Relaxed surfaces of Al (Cm)

Miller indices refer to the conventional cell with roughly a = 34.1 Å, b = 2.8 Å, c = 29.9 Å, beta = 93.1°. A slab's termination, or an adsorbate's site, needn't be the most stable one. Unless it was free, the lattice is the bulk crystal's, which may come from another functional.

A (714) slab (Al400), relaxed in r2SCAN with the first 160 atoms held:
400
Lattice="19.6677 0 0 4.1267 31.4735 0 0 0 25.3293" pbc="T T F"
Al 19.533 6.221 11.536
Al 12.578 8.538 11.546
Al 18.132 8.539 11.506
Al 15.357 8.569 11.538
Al 2.757 6.27 11.603
Al 9.803 8.54 11.567
Al 1.343 8.632 11.581
Al 4.255 8.56 11.618
Al 7.038 8.559 11.601
Al 2.763 11.042 11.591
Al 5.581 11.047 11.597
Al 8.392 11.048 11.599
Al 11.185 11.03 11.582
Al 13.979 11.032 11.573
Al 19.583 11.016 11.559
Al 16.778 11.052 11.574
Al 4.154 13.504 11.601
Al 6.966 13.505 11.602
Al 9.776 13.5 11.601
Al 12.582 13.49 11.595
Al 15.391 13.485 11.593
Al 18.202 13.492 11.597
Al 21.008 13.481 11.59
Al 2.744 15.948 11.61
Al 16.794 15.947 11.61
Al 5.556 15.96 11.616
Al 8.366 15.962 11.617
Al 11.176 15.96 11.616
Al 13.984 15.953 11.613
Al 19.605 15.952 11.613
Al 4.149 18.409 11.628
Al 6.959 18.417 11.631
Al 9.769 18.417 11.631
Al 12.579 18.41 11.629
Al 15.386 18.409 11.628
Al 18.195 18.406 11.626
Al 21.007 18.408 11.628
Al 2.74 20.864 11.642
Al 5.55 20.869 11.644
Al 8.359 20.869 11.644
Al 11.172 20.867 11.645
Al 13.98 20.862 11.642
Al 16.789 20.861 11.641
Al 19.599 20.857 11.64
Al 8.467 1.703 11.749
Al 11.251 1.714 11.737
Al 14.032 1.716 11.72
Al 16.808 1.72 11.701
Al 19.598 1.65 11.664
Al 1.381 3.947 11.652
Al 4.14 23.321 11.656
Al 6.952 23.32 11.657
Al 9.762 23.321 11.658
Al 12.572 23.321 11.658
Al 15.381 23.317 11.656
Al 18.19 23.31 11.653
Al 20.999 23.314 11.655
Al 5.542 25.775 11.67
Al 8.35 25.779 11.671
Al 11.163 25.778 11.672
Al 13.973 25.777 11.672
Al 16.781 25.772 11.67
Al 19.59 25.768 11.667
Al 22.398 25.777 11.67
Al 4.137 28.24 11.69
Al 6.942 28.24 11.687
Al 9.76 28.238 11.691
Al 12.571 28.241 11.693
Al 15.377 28.238 11.69
Al 18.182 28.234 11.686
Al 20.988 28.224 11.68
Al 5.544 30.719 11.716
Al 8.366 30.671 11.707
Al 11.175 30.689 11.713
Al 13.974 30.701 11.71
Al 16.773 30.698 11.703
Al 19.575 30.694 11.697
Al 22.382 30.671 11.687
Al 2.897 1.679 11.77
Al 5.682 1.67 11.752
Al 18.136 5.407 13.824
Al 11.181 7.724 13.834
Al 16.735 7.724 13.793
Al 13.961 7.755 13.826
Al 18.187 10.202 13.846
Al 19.652 3.132 13.94
Al 1.36 5.455 13.891
Al 2.858 7.745 13.906
Al 5.642 7.744 13.889
Al 8.406 7.726 13.855
Al 19.614 7.818 13.869
Al 1.367 10.228 13.879
Al 4.184 10.233 13.885
Al 6.995 10.234 13.887
Al 9.788 10.216 13.87
Al 12.582 10.218 13.861
Al 15.381 10.237 13.862
Al 2.757 12.69 13.889
Al 5.569 12.691 13.89
Al 8.379 12.686 13.889
Al 11.186 12.676 13.883
Al 13.994 12.67 13.881
Al 16.806 12.678 13.884
Al 19.611 12.666 13.878
Al 4.159 15.145 13.903
Al 6.969 15.148 13.905
Al 9.779 15.146 13.904
Al 12.588 15.139 13.901
Al 15.397 15.132 13.898
Al 18.208 15.138 13.901
Al 21.015 15.134 13.898
Al 2.752 17.595 13.916
Al 5.562 17.603 13.919
Al 8.372 17.603 13.919
Al 11.182 17.596 13.917
Al 13.99 17.595 13.916
Al 16.798 17.592 13.914
Al 19.61 17.594 13.916
Al 12.583 20.048 13.93
Al 15.392 20.047 13.929
Al 18.202 20.043 13.928
Al 4.153 20.055 13.932
Al 6.963 20.055 13.932
Al 9.775 20.053 13.933
Al 21.011 20.05 13.93
Al 5.555 22.506 13.945
Al 8.365 22.506 13.946
Al 11.175 22.507 13.946
Al 13.984 22.502 13.944
Al 16.793 22.495 13.941
Al 19.603 22.5 13.943
Al 22.411 22.506 13.944
Al 18.201 0.836 13.952
Al 4.285 0.855 14.04
Al 7.071 0.889 14.037
Al 9.854 0.9 14.025
Al 12.636 0.901 14.008
Al 15.412 0.906 13.989
Al 4.145 24.961 13.958
Al 6.953 24.965 13.959
Al 9.766 24.964 13.96
Al 12.577 24.962 13.96
Al 15.385 24.958 13.957
Al 18.193 24.953 13.955
Al 21.001 24.962 13.957
Al 5.546 27.425 13.975
Al 8.363 27.423 13.979
Al 11.174 27.426 13.981
Al 13.981 27.424 13.978
Al 16.786 27.42 13.974
Al 19.592 27.41 13.968
Al 22.408 27.426 13.978
Al 4.148 29.904 14.004
Al 6.969 29.857 13.994
Al 9.779 29.875 14
Al 12.577 29.887 13.998
Al 15.377 29.883 13.991
Al 18.178 29.88 13.985
Al 20.985 29.856 13.975
Al 1.5 0.865 14.058
Al 5.587 12.687 6.931
Al 8.367 12.792 6.94
Al 19.599 12.776 6.93
Al 11.168 12.865 6.925
Al 13.964 12.889 6.948
Al 4.148 15.124 6.95
Al 6.942 15.18 6.945
Al 9.748 15.231 6.933
Al 18.223 15.219 6.948
Al 12.566 15.262 6.933
Al 15.382 15.267 6.94
Al 7.034 10.23 7.017
Al 4.191 10.272 7.003
Al 9.807 10.418 7.023
Al 12.577 10.458 7.008
Al 15.34 10.485 7.009
Al 18.088 10.456 6.987
Al 2.744 12.708 6.952
Al 16.76 12.881 6.954
Al 21.023 15.197 6.951
Al 2.758 17.612 6.965
Al 5.543 17.62 6.957
Al 8.345 17.638 6.964
Al 19.62 17.639 6.963
Al 11.157 17.654 6.961
Al 13.972 17.664 6.956
Al 16.804 17.651 6.956
Al 4.147 20.065 6.968
Al 6.951 20.06 6.965
Al 9.761 20.068 6.971
Al 12.572 20.079 6.974
Al 15.387 20.083 6.969
Al 18.204 20.078 6.967
Al 21.015 20.072 6.975
Al 5.551 22.503 6.983
Al 8.358 22.5 6.992
Al 11.161 22.503 6.996
Al 13.969 22.504 7
Al 16.787 22.501 6.996
Al 19.604 22.497 6.989
Al 22.417 22.502 6.99
Al 4.157 24.941 6.986
Al 6.961 24.947 6.99
Al 9.756 24.943 6.997
Al 12.557 24.932 6.992
Al 15.368 24.921 6.986
Al 18.186 24.916 6.984
Al 21.011 24.92 6.982
Al 16.772 27.341 7.011
Al 19.592 27.332 7.006
Al 5.567 27.384 7.019
Al 8.358 27.404 7.012
Al 11.147 27.394 7.027
Al 13.957 27.362 7.019
Al 22.414 27.354 7.013
Al 18.176 29.736 7.048
Al 20.995 29.737 7.033
Al 4.149 29.766 7.032
Al 9.747 29.856 7.047
Al 15.438 0.636 7.073
Al 18.243 0.644 7.062
Al 1.393 0.727 7.082
Al 9.853 0.685 7.099
Al 12.648 0.657 7.082
Al 7.051 0.757 7.1
Al 4.238 0.896 7.142
Al 14.049 3.047 7.097
Al 16.809 3.033 7.078
Al 11.285 3.071 7.127
Al 19.556 3.062 7.058
Al 2.689 3.219 7.089
Al 2.883 7.863 7.054
Al 5.675 7.851 7.12
Al 6.965 29.847 7.054
Al 12.553 29.796 7.061
Al 15.363 29.755 7.052
Al 8.547 3.104 7.164
Al 5.811 3.258 7.231
Al 4.307 5.486 7.18
Al 1.301 7.126 9.157
Al 19.532 9.445 9.157
Al 20.988 11.844 9.242
Al 2.69 4.787 9.337
Al 8.434 9.424 9.313
Al 11.201 9.441 9.289
Al 2.74 9.474 9.278
Al 13.973 9.468 9.266
Al 16.742 9.501 9.276
Al 4.171 11.846 9.289
Al 6.988 11.879 9.291
Al 9.786 11.929 9.304
Al 12.567 11.941 9.298
Al 15.353 11.957 9.301
Al 18.162 11.951 9.286
Al 2.751 14.303 9.278
Al 5.559 14.313 9.273
Al 8.365 14.344 9.279
Al 19.616 14.337 9.277
Al 11.171 14.361 9.273
Al 13.972 14.378 9.282
Al 16.787 14.369 9.288
Al 4.149 16.768 9.293
Al 6.952 16.789 9.3
Al 9.759 16.797 9.294
Al 12.574 16.817 9.294
Al 15.388 16.817 9.294
Al 18.208 16.793 9.297
Al 21.02 16.786 9.305
Al 2.751 19.237 9.314
Al 5.546 19.246 9.313
Al 8.36 19.248 9.314
Al 19.609 19.243 9.315
Al 11.166 19.253 9.319
Al 13.979 19.256 9.319
Al 16.796 19.256 9.316
Al 4.146 21.695 9.326
Al 6.955 21.686 9.328
Al 9.76 21.694 9.333
Al 12.568 21.697 9.337
Al 15.384 21.693 9.335
Al 18.198 21.691 9.331
Al 21.011 21.686 9.327
Al 5.556 24.133 9.338
Al 8.358 24.137 9.344
Al 11.158 24.142 9.342
Al 13.966 24.14 9.337
Al 16.782 24.134 9.336
Al 19.601 24.13 9.332
Al 22.415 24.141 9.332
Al 5.641 -0.002 9.429
Al 2.82 0.063 9.436
Al 1.304 2.429 9.384
Al 12.661 2.379 9.424
Al 15.426 2.364 9.401
Al 18.201 2.378 9.383
Al 4.219 7.056 9.394
Al 5.647 9.394 9.354
Al 4.154 26.577 9.36
Al 6.958 26.591 9.361
Al 9.752 26.595 9.366
Al 12.555 26.58 9.364
Al 15.365 26.568 9.359
Al 18.183 26.562 9.353
Al 21.003 26.566 9.351
Al 5.556 29.034 9.38
Al 11.154 29.026 9.385
Al 13.967 28.997 9.386
Al 16.773 28.987 9.375
Al 19.587 28.987 9.374
Al 22.401 28.987 9.37
Al 8.351 29.052 9.373
Al 4.116 31.407 9.402
Al 12.576 31.432 9.434
Al 15.374 31.414 9.426
Al 18.171 31.401 9.419
Al 20.976 31.392 9.409
Al 7.108 2.414 9.48
Al 9.89 2.387 9.45
Al 4.3 2.52 9.482
Al 14.104 5.232 14.998
Al 16.62 4.757 15.902
Al 18.061 2.455 16.112
Al 12.496 7.065 16.146
Al 19.535 4.764 16.159
Al 1.45 7.01 16.204
Al 9.748 7.137 16.18
Al 18.186 7.095 16.157
Al 4.266 7.168 16.228
Al 7.01 7.158 16.213
Al 15.4 7.222 16.241
Al 19.633 9.449 16.19
Al 2.763 9.508 16.212
Al 8.383 9.543 16.202
Al 11.178 9.504 16.187
Al 13.956 9.512 16.194
Al 16.806 9.504 16.167
Al 5.581 9.557 16.224
Al 4.15 11.93 16.232
Al 6.958 11.934 16.226
Al 9.778 11.928 16.214
Al 12.581 11.922 16.212
Al 15.405 11.913 16.218
Al 18.218 11.9 16.222
Al 21.012 11.904 16.221
Al 5.559 14.349 16.245
Al 11.185 14.35 16.242
Al 13.996 14.336 16.232
Al 16.807 14.332 16.241
Al 19.608 14.335 16.24
Al 2.743 14.351 16.249
Al 8.38 14.359 16.245
Al 0.021 0.015 16.312
Al 16.791 0.019 16.293
Al 4.156 16.79 16.257
Al 6.967 16.797 16.265
Al 9.779 16.801 16.265
Al 12.593 16.798 16.264
Al 15.394 16.794 16.261
Al 18.201 16.784 16.257
Al 21.007 16.782 16.254
Al 2.748 19.232 16.266
Al 5.555 19.233 16.261
Al 8.365 19.234 16.26
Al 11.178 19.233 16.262
Al 13.987 19.238 16.262
Al 16.797 19.236 16.267
Al 19.606 19.231 16.274
Al 4.147 21.677 16.283
Al 6.954 21.672 16.288
Al 9.763 21.672 16.294
Al 12.575 21.676 16.292
Al 15.392 21.676 16.284
Al 18.201 21.676 16.283
Al 21.01 21.673 16.288
Al 5.54 24.116 16.293
Al 8.351 24.102 16.297
Al 11.167 24.1 16.293
Al 13.983 24.098 16.292
Al 16.8 24.096 16.288
Al 19.608 24.105 16.285
Al 22.403 24.108 16.293
Al 6.939 26.537 16.309
Al 9.761 26.516 16.306
Al 12.575 26.518 16.313
Al 15.388 26.521 16.318
Al 18.203 26.537 16.303
Al 4.123 26.574 16.31
Al 21.006 26.574 16.311
Al 8.363 28.91 16.336
Al 11.167 28.914 16.34
Al 13.977 28.918 16.336
Al 16.78 28.925 16.321
Al 5.535 28.959 16.338
Al 19.584 28.971 16.325
Al 22.389 29.066 16.327
Al 6.99 31.325 16.305
Al 9.784 31.335 16.303
Al 12.574 31.341 16.301
Al 15.364 31.353 16.277
Al 18.137 31.368 16.261

A (30-1) slab (Al160), relaxed in r2SCAN with the first 61 atoms held:
160
Lattice="2.8016 0 0 0 93.5753 0 0 0 24.4837" pbc="T T F"
Al 0 80.402 10.237
Al 1.401 82.853 10.182
Al 0 75.494 10.339
Al 1.401 77.949 10.287
Al 0 70.574 10.436
Al 1.401 73.031 10.391
Al 1.401 68.091 10.459
Al 0 61.332 10.684
Al 1.401 58.826 10.78
Al 1.401 53.881 10.903
Al 0 56.349 10.853
Al 1.401 48.958 11.005
Al 0 51.418 10.956
Al 1.401 44.05 11.106
Al 0 46.507 11.059
Al 1.401 39.128 11.232
Al 0 41.587 11.165
Al 0 36.63 11.291
Al 1.401 29.852 11.524
Al 1.401 24.9 11.625
Al 0 27.359 11.562
Al 1.401 19.979 11.726
Al 0 22.437 11.676
Al 1.401 15.069 11.832
Al 0 17.526 11.782
Al 1.401 10.142 11.932
Al 0 12.609 11.878
Al 0 7.66 11.982
Al 1.401 5.184 12.121
Al 1.401 84.554 12.445
Al 0 87.014 12.396
Al 1.401 89.456 12.362
Al 0 91.919 12.371
Al 0 82.104 12.5
Al 0 77.198 12.604
Al 1.401 79.652 12.552
Al 0 67.349 12.738
Al 1.401 69.826 12.744
Al 0 72.282 12.703
Al 1.401 74.743 12.654
Al 0 62.896 12.895
Al 1.401 60.443 13.04
Al 0 58.023 13.126
Al 0 53.112 13.217
Al 1.401 55.567 13.165
Al 0 48.202 13.321
Al 1.401 50.653 13.269
Al 0 43.293 13.425
Al 1.401 45.75 13.375
Al 0 38.366 13.533
Al 1.401 40.827 13.481
Al 1.401 35.878 13.576
Al 0 29.082 13.798
Al 0 24.136 13.94
Al 1.401 26.588 13.86
Al 0 19.219 14.043
Al 1.401 21.675 13.991
Al 0 14.308 14.144
Al 1.401 16.763 14.094
Al 0 9.389 14.243
Al 1.401 11.853 14.196
Al 1.401 26.284 6.944
Al 0 28.665 6.917
Al 1.401 31.056 6.904
Al 1.401 21.462 7
Al 0 23.891 6.964
Al 1.401 16.633 7.14
Al 0 19.052 7.075
Al 1.401 11.781 7.208
Al 0 14.185 7.177
Al 0 9.388 7.292
Al 1.401 6.999 7.374
Al 1.401 2.085 7.494
Al 0 88.475 7.715
Al 0 93.306 7.717
Al 0 83.608 7.816
Al 1.401 86.056 7.753
Al 1.401 90.905 7.765
Al 0 78.741 7.929
Al 1.401 81.177 7.866
Al 0 73.873 8.022
Al 1.401 76.29 7.988
Al 1.401 71.472 8.07
Al 0 69.057 8.178
Al 1.401 61.701 8.313
Al 0 59.325 8.409
Al 0 54.565 8.537
Al 1.401 56.961 8.487
Al 1.401 52.129 8.594
Al 1.401 47.251 8.704
Al 0 49.696 8.654
Al 1.401 42.392 8.818
Al 0 44.791 8.758
Al 0 39.966 8.881
Al 1.401 37.516 9.043
Al 0 30.447 9.211
Al 1.401 23.168 9.335
Al 0 25.579 9.292
Al 1.401 28.006 9.266
Al 0 20.741 9.379
Al 1.401 13.41 9.539
Al 0 15.854 9.506
Al 1.401 18.297 9.45
Al 0 10.961 9.589
Al 1.401 3.737 9.709
Al 0 6.077 9.67
Al 1.401 8.526 9.67
Al 0 1.425 9.976
Al 0 85.312 10.115
Al 1.401 87.753 10.059
Al 0 90.186 10.076
Al 1.401 92.658 10.13
Al 1.401 7.012 14.315
Al 0 4.572 14.448
Al 1.401 91.086 14.637
Al 1.401 86.191 14.747
Al 0 88.608 14.687
Al 1.401 81.314 14.825
Al 0 83.754 14.785
Al 1.401 76.422 14.944
Al 0 78.865 14.882
Al 1.401 66.696 15.036
Al 0 69.14 15.03
Al 1.401 71.566 15.034
Al 0 73.99 14.985
Al 1.401 62.011 15.293
Al 0 64.336 15.301
Al 0 59.619 15.414
Al 0 54.795 15.51
Al 1.401 57.22 15.477
Al 0 49.884 15.631
Al 1.401 52.357 15.581
Al 0 45.003 15.735
Al 1.401 47.433 15.681
Al 0 40.149 15.82
Al 1.401 42.56 15.797
Al 0 35.344 15.908
Al 1.401 37.731 15.85
Al 1.401 28.149 16.088
Al 0 25.727 16.232
Al 0 20.893 16.348
Al 1.401 23.314 16.305
Al 0 16.012 16.448
Al 1.401 18.44 16.398
Al 1.401 13.585 16.518
Al 1.401 8.744 16.615
Al 0 11.148 16.551
Al 0 6.365 16.685
Al 1.401 3.977 16.773
Al 0 90.168 16.931
Al 1.401 82.956 17.14
Al 0 85.367 17.113
Al 1.401 87.759 17.067
Al 0 80.529 17.191
Al 1.401 68.446 17.347
Al 0 75.693 17.304
Al 1.401 78.112 17.256
Al 0 66.075 17.446
Al 0 70.867 17.393
Al 1.401 73.269 17.352

A (30-1) slab (Al160), relaxed in r2SCAN with the first 60 atoms held:
160
Lattice="2.8016 0 0 0 93.5753 0 0 0 24.5736" pbc="T T F"
Al 0 81.198 10.248
Al 1.401 78.721 10.32
Al 1.401 73.79 10.423
Al 0 76.253 10.37
Al 1.401 68.879 10.526
Al 0 71.33 10.472
Al 1.401 63.959 10.632
Al 0 66.422 10.573
Al 0 61.5 10.7
Al 1.401 59.002 10.758
Al 1.401 49.731 11.029
Al 0 52.224 10.991
Al 1.401 44.809 11.144
Al 0 47.272 11.092
Al 1.401 39.898 11.249
Al 0 42.351 11.193
Al 1.401 34.981 11.345
Al 0 37.441 11.299
Al 1.401 30.033 11.45
Al 0 32.514 11.399
Al 0 27.556 11.589
Al 0 18.253 11.83
Al 1.401 20.716 11.838
Al 0 13.351 11.913
Al 1.401 15.81 11.864
Al 0 8.449 12.019
Al 1.401 10.901 11.967
Al 0 3.54 12.121
Al 1.401 5.995 12.071
Al 1.401 1.079 12.17
Al 1.401 89.722 12.206
Al 0 92.198 12.211
Al 1.401 85.268 12.362
Al 0 82.815 12.507
Al 0 77.939 12.632
Al 1.401 80.396 12.594
Al 0 73.025 12.736
Al 1.401 75.484 12.684
Al 0 68.122 12.842
Al 1.401 70.574 12.788
Al 0 63.199 12.948
Al 1.401 65.665 12.892
Al 0 58.25 13.043
Al 1.401 60.738 13
Al 0 48.961 13.327
Al 1.401 51.454 13.265
Al 1.401 46.508 13.407
Al 1.401 41.591 13.51
Al 0 44.047 13.458
Al 1.401 36.68 13.611
Al 0 39.135 13.561
Al 1.401 31.761 13.711
Al 0 34.225 13.663
Al 0 29.318 13.793
Al 1.401 26.823 13.882
Al 1.401 17.524 14.133
Al 0 20.003 14.113
Al 1.401 12.603 14.229
Al 0 15.066 14.179
Al 0 10.146 14.281
Al 0 24.47 6.991
Al 0 14.872 7.213
Al 1.401 17.286 7.176
Al 0 19.719 7.234
Al 1.401 22.121 7.21
Al 0 10.002 7.311
Al 1.401 12.43 7.256
Al 1.401 2.73 7.446
Al 0 5.136 7.432
Al 1.401 7.574 7.386
Al 0 0.335 7.506
Al 1.401 91.503 7.648
Al 0 84.051 7.799
Al 1.401 81.675 7.864
Al 1.401 76.93 8.003
Al 0 79.321 7.954
Al 1.401 72.077 8.117
Al 0 74.506 8.055
Al 1.401 67.197 8.221
Al 0 69.647 8.17
Al 1.401 62.362 8.338
Al 0 64.777 8.265
Al 0 59.938 8.471
Al 0 50.388 8.719
Al 1.401 52.778 8.665
Al 1.401 43.099 8.835
Al 0 45.546 8.778
Al 1.401 47.964 8.756
Al 1.401 38.202 8.937
Al 0 40.665 8.89
Al 0 35.733 8.989
Al 0 30.887 9.091
Al 1.401 33.318 9.057
Al 0 26.139 9.183
Al 1.401 28.484 9.196
Al 0 16.565 9.524
Al 1.401 18.994 9.544
Al 1.401 23.818 9.472
Al 0 11.682 9.618
Al 1.401 14.126 9.579
Al 0 21.469 9.607
Al 0 6.783 9.746
Al 1.401 9.237 9.691
Al 0 1.899 9.819
Al 1.401 4.34 9.779
Al 0 90.566 9.936
Al 1.401 93.047 9.892
Al 1.401 83.66 10.156
Al 1.401 7.685 14.348
Al 0 5.236 14.411
Al 0 0.373 14.5
Al 1.401 2.799 14.453
Al 0 89.078 14.504
Al 1.401 91.521 14.495
Al 0 84.399 14.75
Al 1.401 86.721 14.762
Al 0 79.566 14.903
Al 1.401 82.028 14.947
Al 0 74.685 15.025
Al 1.401 77.127 14.967
Al 0 69.793 15.121
Al 1.401 72.24 15.069
Al 0 64.929 15.233
Al 1.401 67.354 15.191
Al 0 60.091 15.297
Al 1.401 62.515 15.275
Al 1.401 57.65 15.351
Al 0 50.58 15.514
Al 1.401 48.125 15.679
Al 1.401 43.292 15.816
Al 0 45.693 15.752
Al 1.401 38.39 15.912
Al 0 40.834 15.864
Al 1.401 33.509 16.025
Al 0 35.962 15.969
Al 1.401 28.662 16.116
Al 0 31.077 16.076
Al 0 26.273 16.221
Al 1.401 19.051 16.394
Al 1.401 14.228 16.541
Al 0 16.633 16.496
Al 1.401 9.364 16.646
Al 0 11.806 16.584
Al 0 6.936 16.717
Al 0 2.077 16.816
Al 1.401 4.508 16.769
Al 0 90.824 16.813
Al 1.401 88.453 16.916
Al 1.401 93.245 16.854
Al 0 81.044 17.22
Al 0 76.295 17.339
Al 1.401 78.675 17.277
Al 0 71.452 17.425
Al 1.401 73.891 17.389
Al 1.401 69.037 17.494
Al 1.401 59.438 17.649
Al 0 61.818 17.622
Al 1.401 64.208 17.606
Al 0 66.633 17.568
Al 0 57.049 17.661

A (80-3) slab (Al240), relaxed in r2SCAN with the first 87 atoms held:
240
Lattice="2.8016 0 0 1.4008 126.6462 0 0 0 25.8355" pbc="T T F"
Al 1.401 86.768 10.747
Al 2.802 89.225 10.806
Al 1.401 91.703 10.892
Al 2.802 98.527 10.952
Al 1.401 101.023 10.969
Al 2.802 103.468 10.991
Al 1.401 105.931 11.049
Al 2.802 108.386 11.102
Al 1.401 110.841 11.156
Al 2.802 113.297 11.211
Al 1.401 115.753 11.263
Al 2.802 118.214 11.317
Al 1.401 120.668 11.342
Al 2.802 123.161 11.386
Al 2.802 3.314 11.454
Al 1.401 5.802 11.517
Al 2.802 8.263 11.571
Al 1.401 10.729 11.62
Al 2.802 13.186 11.674
Al 1.401 15.639 11.725
Al 2.802 18.089 11.778
Al 1.401 20.548 11.831
Al 2.802 23.003 11.883
Al 1.401 25.459 11.95
Al 1.401 30.337 11.927
Al 2.802 27.88 11.967
Al 1.401 34.793 11.96
Al 2.802 37.267 12.071
Al 1.401 39.723 12.135
Al 2.802 42.184 12.191
Al 1.401 44.639 12.246
Al 2.802 47.093 12.299
Al 1.401 49.545 12.351
Al 2.802 51.995 12.401
Al 1.401 54.454 12.457
Al 2.802 56.896 12.527
Al 1.401 59.356 12.641
Al 2.802 66.2 12.683
Al 1.401 68.681 12.65
Al 2.802 71.163 12.706
Al 1.401 73.629 12.757
Al 2.802 76.089 12.816
Al 1.401 78.546 12.871
Al 2.802 80.999 12.92
Al 1.401 83.457 12.975
Al 2.802 85.92 13.029
Al 1.401 88.379 13.071
Al 2.802 90.872 13.139
Al 1.401 97.654 13.196
Al 2.802 100.152 13.243
Al 1.401 102.611 13.281
Al 2.802 105.074 13.327
Al 1.401 107.531 13.385
Al 2.802 109.983 13.436
Al 1.401 112.442 13.491
Al 2.802 114.905 13.543
Al 1.401 117.373 13.598
Al 2.802 119.851 13.632
Al 1.401 122.359 13.643
Al 1.401 2.476 13.706
Al 2.802 4.957 13.789
Al 1.401 7.413 13.849
Al 2.802 9.876 13.902
Al 1.401 12.332 13.955
Al 2.802 14.785 14.009
Al 1.401 17.236 14.059
Al 2.802 19.691 14.111
Al 1.401 22.147 14.166
Al 2.802 24.595 14.237
Al 2.802 34.021 14.247
Al 2.802 29.386 14.272
Al 1.401 31.694 14.303
Al 1.401 27.037 14.378
Al 1.401 36.438 14.358
Al 2.802 38.88 14.416
Al 1.401 41.335 14.473
Al 2.802 43.792 14.529
Al 1.401 46.24 14.58
Al 2.802 48.692 14.631
Al 1.401 51.149 14.683
Al 2.802 53.612 14.739
Al 1.401 56.069 14.798
Al 2.802 58.547 14.884
Al 1.401 65.37 14.943
Al 2.802 67.867 14.961
Al 1.401 70.311 14.983
Al 2.802 72.775 15.04
Al 1.401 7.699 6.941
Al 2.802 5.244 6.985
Al 2.802 10.097 6.968
Al 1.401 12.516 7.015
Al 2.802 14.938 7.067
Al 1.401 17.351 7.125
Al 2.802 19.762 7.169
Al 1.401 22.178 7.238
Al 2.802 24.575 7.292
Al 1.401 26.936 7.305
Al 2.802 29.318 7.335
Al 2.802 39.184 7.444
Al 1.401 36.773 7.479
Al 1.401 41.579 7.484
Al 2.802 43.982 7.574
Al 1.401 46.419 7.632
Al 2.802 48.847 7.661
Al 1.401 51.275 7.709
Al 2.802 53.713 7.771
Al 1.401 56.125 7.839
Al 2.802 63.307 7.92
Al 2.802 58.548 7.997
Al 2.802 68.224 8.019
Al 1.401 70.615 8.037
Al 1.401 60.946 8.054
Al 2.802 73.013 8.059
Al 1.401 75.419 8.13
Al 2.802 77.876 8.193
Al 1.401 80.308 8.241
Al 2.802 82.729 8.274
Al 1.401 85.171 8.343
Al 2.802 87.578 8.437
Al 1.401 89.976 8.506
Al 2.802 92.368 8.599
Al 2.802 101.97 8.635
Al 1.401 99.537 8.698
Al 1.401 104.391 8.67
Al 2.802 106.823 8.729
Al 1.401 109.279 8.781
Al 2.802 111.714 8.839
Al 1.401 114.145 8.881
Al 2.802 116.596 8.943
Al 1.401 119.028 8.997
Al 2.802 121.411 9.025
Al 1.401 123.802 9.081
Al 1.401 4.223 9.202
Al 2.802 6.731 9.263
Al 1.401 9.18 9.281
Al 2.802 11.61 9.333
Al 1.401 14.055 9.392
Al 2.802 16.5 9.434
Al 1.401 18.946 9.488
Al 2.802 21.384 9.55
Al 1.401 23.827 9.614
Al 2.802 26.286 9.647
Al 1.401 28.778 9.666
Al 2.802 35.737 9.726
Al 1.401 38.215 9.79
Al 2.802 40.644 9.821
Al 1.401 43.084 9.885
Al 2.802 45.528 9.956
Al 1.401 47.981 10.006
Al 2.802 50.427 10.038
Al 1.401 52.869 10.102
Al 2.802 55.307 10.154
Al 2.802 64.866 10.199
Al 1.401 57.733 10.275
Al 1.401 67.202 10.273
Al 2.802 60.202 10.439
Al 1.401 62.548 10.376
Al 2.802 69.649 10.378
Al 1.401 72.084 10.402
Al 2.802 74.533 10.454
Al 1.401 76.981 10.524
Al 2.802 79.43 10.576
Al 1.401 81.887 10.612
Al 2.802 84.333 10.673
Al 1.401 75.215 15.116
Al 2.802 77.67 15.157
Al 1.401 80.124 15.206
Al 2.802 82.571 15.276
Al 1.401 85.015 15.337
Al 2.802 87.449 15.349
Al 1.401 89.935 15.383
Al 2.802 96.985 15.482
Al 1.401 99.429 15.516
Al 2.802 101.853 15.584
Al 1.401 104.263 15.641
Al 2.802 106.691 15.697
Al 1.401 109.136 15.732
Al 2.802 111.576 15.785
Al 1.401 114.03 15.843
Al 2.802 1.649 15.92
Al 2.802 116.482 15.889
Al 1.401 118.922 15.915
Al 1.401 123.788 15.942
Al 1.401 4.129 16.041
Al 2.802 121.343 15.955
Al 2.802 6.566 16.126
Al 1.401 9.017 16.185
Al 2.802 11.457 16.244
Al 1.401 13.9 16.299
Al 2.802 16.344 16.348
Al 1.401 18.782 16.408
Al 2.802 21.218 16.462
Al 1.401 23.637 16.503
Al 2.802 26.102 16.61
Al 1.401 33.28 16.612
Al 2.802 35.663 16.648
Al 1.401 38.091 16.751
Al 2.802 40.503 16.796
Al 1.401 42.942 16.849
Al 2.802 45.372 16.912
Al 1.401 47.803 16.958
Al 2.802 50.247 17.002
Al 1.401 52.671 17.062
Al 2.802 55.077 17.121
Al 1.401 57.497 17.122
Al 2.802 64.73 17.254
Al 1.401 67.12 17.274
Al 2.802 69.52 17.312
Al 1.401 71.939 17.364
Al 2.802 74.378 17.453
Al 1.401 76.809 17.483
Al 2.802 79.237 17.534
Al 1.401 81.682 17.594
Al 2.802 88.923 17.639
Al 2.802 84.093 17.667
Al 1.401 86.502 17.695
Al 1.401 96.287 17.76
Al 2.802 98.679 17.838
Al 1.401 101.059 17.906
Al 2.802 103.451 17.977
Al 1.401 105.886 18.044
Al 2.802 108.304 18.068
Al 1.401 110.73 18.119
Al 1.401 0.936 18.178
Al 2.802 113.192 18.183
Al 1.401 115.631 18.23
Al 1.401 125.238 18.192
Al 2.802 3.316 18.334
Al 2.802 118.045 18.252
Al 1.401 120.443 18.306
Al 2.802 122.859 18.307
Al 1.401 5.73 18.429
Al 2.802 8.162 18.494
Al 1.401 10.604 18.567
Al 2.802 13.019 18.617
Al 1.401 15.443 18.667
Al 2.802 17.88 18.73
Al 1.401 20.278 18.781
Al 2.802 22.665 18.821
Al 1.401 25.099 18.819
